Relaxed structures from a DFT study of SiI2CH3 adsorbed on Si-terminated TiSi(210) (axes b < c < a)

They can include metastable forms and reference structures, such as a clean host or a free molecule. Learned potentials proposed many of the starting structures, and made any amorphous part.

A slab (CH3I2Si33Ti32), relaxed in rev-vdW-DF2 with the first 36 atoms held:
71
Lattice="10.9641 0 0 -4.5495 8.8918 0 0 0 25" pbc="T T F"
Si -0.157 1.901 6
Si 4.657 3.206 6
Si -2.432 6.347 6
Si 2.382 7.652 6
Ti 2.087 3.151 6.142
Ti 6.984 4.295 6.142
Ti -0.188 7.597 6.142
Ti 4.709 8.741 6.142
Ti 1.447 0.019 6.636
Ti 6.344 1.162 6.636
Ti -0.828 4.465 6.636
Ti 4.069 5.608 6.636
Si 3.774 1.107 6.778
Si 8.588 2.413 6.778
Si 1.499 5.553 6.778
Si 6.313 6.859 6.778
Si 8.401 0.67 8.426
Si 2.251 1.975 8.426
Si 6.126 5.116 8.426
Si -0.024 6.421 8.426
Ti -0.319 1.92 8.568
Ti 4.578 3.064 8.568
Ti -2.594 6.366 8.568
Ti 2.303 7.51 8.568
Ti 7.73 3.234 9.062
Ti 1.663 4.377 9.062
Ti 5.455 7.68 9.062
Ti -0.612 8.823 9.062
Si 6.182 1.181 9.204
Si -0.907 4.322 9.204
Si 3.907 5.627 9.204
Si -3.182 8.768 9.204
Si -0.155 0.744 10.852
Si 3.72 3.885 10.852
Si -2.43 5.19 10.852
Si 1.445 8.331 10.852
Ti 8.233 0.688 11.044
Ti 2.172 1.831 11.026
Ti 5.96 5.147 11.026
Ti -0.108 6.273 11.033
Ti 5.325 2 11.491
Ti -0.736 3.137 11.493
Ti 3.053 6.457 11.51
Ti -3.018 7.594 11.506
Si 1.519 4.36 11.616
Si -0.757 8.8 11.617
Si 7.639 3.123 11.654
Si 5.358 7.576 11.687
Ti 3.575 3.939 13.348
Ti 1.311 8.393 13.349
Ti -0.212 0.669 13.353
Si 6.138 3.917 13.408
Ti -2.512 5.088 13.367
Si 1.317 2.742 13.506
Si -0.963 7.193 13.518
Si 3.9 8.391 13.537
Ti 2.935 0.842 13.753
Ti 0.655 5.285 13.758
Ti 7.856 1.94 13.923
Ti 5.607 6.345 13.955
Si -0.904 3.208 14.138
Si 5.196 1.871 14.154
Si 2.92 6.319 14.168
Si -3.189 7.701 14.156
Si 8.115 4.953 15.84
I 5.673 5.795 16.73
I 7.733 2.401 16.768
H -0.819 5.178 17.235
H -1.739 6.711 17.185
C -1.827 5.619 17.292
H -2.269 5.384 18.269

A slab (CH3I2Si33Ti32), relaxed in rev-vdW-DF2 with the first 36 atoms held:
71
Lattice="10.9641 0 0 -4.5495 8.8918 0 0 0 25" pbc="T T F"
Si -0.157 1.901 6
Si 4.657 3.206 6
Si -2.432 6.347 6
Si 2.382 7.652 6
Ti 2.087 3.151 6.142
Ti 6.984 4.295 6.142
Ti -0.188 7.597 6.142
Ti 4.709 8.741 6.142
Ti 1.447 0.019 6.636
Ti 6.344 1.162 6.636
Ti -0.828 4.465 6.636
Ti 4.069 5.608 6.636
Si 3.774 1.107 6.778
Si 8.588 2.413 6.778
Si 1.499 5.553 6.778
Si 6.313 6.859 6.778
Si 8.401 0.67 8.426
Si 2.251 1.975 8.426
Si 6.126 5.116 8.426
Si -0.024 6.421 8.426
Ti -0.319 1.92 8.568
Ti 4.578 3.064 8.568
Ti -2.594 6.366 8.568
Ti 2.303 7.51 8.568
Ti 7.73 3.234 9.062
Ti 1.663 4.377 9.062
Ti 5.455 7.68 9.062
Ti -0.612 8.823 9.062
Si 6.182 1.181 9.204
Si -0.907 4.322 9.204
Si 3.907 5.627 9.204
Si -3.182 8.768 9.204
Si -0.155 0.744 10.852
Si 3.72 3.885 10.852
Si -2.43 5.19 10.852
Si 1.445 8.331 10.852
Ti 8.231 0.692 11.029
Ti 2.175 1.829 11.034
Ti 5.961 5.138 11.044
Ti -0.107 6.268 11.025
Ti 5.325 1.996 11.506
Ti -0.727 3.138 11.463
Ti 3.048 6.457 11.517
Ti -3.017 7.59 11.501
Si 5.351 7.583 11.629
Si -0.754 8.793 11.619
Si 7.636 3.122 11.666
Si 1.518 4.374 11.666
Ti -0.187 0.633 13.341
Ti 3.606 3.927 13.358
Ti -2.498 5.068 13.371
Ti 1.318 8.381 13.352
Si 1.347 2.719 13.504
Si 6.164 3.922 13.504
Si -0.953 7.166 13.487
Si 3.909 8.38 13.515
Ti 2.948 0.816 13.767
Ti 5.602 6.358 13.777
Ti 7.868 1.923 13.933
Ti 0.664 5.259 13.947
Si -0.893 3.132 14.045
Si 5.207 1.856 14.174
Si 2.985 6.3 14.197
Si -3.187 7.641 14.159
Si 8.418 4.932 15.878
I 7.918 2.364 16.776
I 0.003 5.313 16.758
H 6.404 5.596 17.165
C 7.487 5.755 17.313
H -3.278 6.837 17.299
H 7.771 5.343 18.292

A slab (CH3I2Si33Ti32), relaxed in rev-vdW-DF2 with the first 36 atoms held:
71
Lattice="10.9641 0 0 -4.5495 8.8918 0 0 0 25" pbc="T T F"
Si -0.157 1.901 6
Si 4.657 3.206 6
Si -2.432 6.347 6
Si 2.382 7.652 6
Ti 2.087 3.151 6.142
Ti 6.984 4.295 6.142
Ti -0.188 7.597 6.142
Ti 4.709 8.741 6.142
Ti 1.447 0.019 6.636
Ti 6.344 1.162 6.636
Ti -0.828 4.465 6.636
Ti 4.069 5.608 6.636
Si 3.774 1.107 6.778
Si 8.588 2.413 6.778
Si 1.499 5.553 6.778
Si 6.313 6.859 6.778
Si 8.401 0.67 8.426
Si 2.251 1.975 8.426
Si 6.126 5.116 8.426
Si -0.024 6.421 8.426
Ti -0.319 1.92 8.568
Ti 4.578 3.064 8.568
Ti -2.594 6.366 8.568
Ti 2.303 7.51 8.568
Ti 7.73 3.234 9.062
Ti 1.663 4.377 9.062
Ti 5.455 7.68 9.062
Ti -0.612 8.823 9.062
Si 6.182 1.181 9.204
Si -0.907 4.322 9.204
Si 3.907 5.627 9.204
Si -3.182 8.768 9.204
Si -0.155 0.744 10.852
Si 3.72 3.885 10.852
Si -2.43 5.19 10.852
Si 1.445 8.331 10.852
Ti 8.233 0.692 11.024
Ti 2.171 1.831 11.026
Ti 5.957 5.137 11.039
Ti -0.106 6.279 11.033
Ti 5.331 2.002 11.489
Ti -0.741 3.145 11.503
Ti 3.054 6.453 11.51
Ti -3.018 7.59 11.507
Si 1.514 4.359 11.611
Si -0.76 8.804 11.611
Si 7.641 3.121 11.685
Si 5.362 7.573 11.673
Ti 1.296 8.429 13.341
Ti -0.195 0.663 13.357
Ti 3.586 3.938 13.366
Ti -2.474 5.103 13.355
Si 1.305 2.749 13.507
Si 6.187 3.942 13.474
Si -0.963 7.198 13.524
Si 3.917 8.428 13.482
Ti 0.638 5.281 13.749
Ti 2.933 0.842 13.751
Ti 7.848 1.931 14.027
Ti 5.577 6.365 13.952
Si 5.191 1.882 14.134
Si 2.859 6.423 14.117
Si -0.908 3.23 14.167
Si -3.194 7.672 14.162
Si 3.513 4.725 15.694
I 7.849 1.581 16.671
I 5.709 5.866 16.748
H 1.403 4.489 16.97
C 2.413 4.848 17.231
H 2.347 5.875 17.615
H 2.818 4.199 18.022
